Relaxed surfaces of Ti3S4 (P-3m1)

Miller indices refer to the conventional cell with roughly a = 3.4 Å, c = 11.8 Å. A slab's termination, or an adsorbate's site, needn't be the most stable one. Unless it was free, the lattice is the bulk crystal's, which may come from another functional.

A (0001) slab (4 S and 3 Ti atoms), relaxed in r2SCAN+rVV10:
7
Lattice="3.3404 0 0 -1.6702 2.8929 0 0 0 23.865" pbc="T T F"
S 0 1.929 7.349
Ti 0 0 8.737
S 1.67 0.964 10.378
Ti 0 0 11.932
S 0 1.929 13.487
Ti 0 0 15.127
S 1.67 0.964 16.516
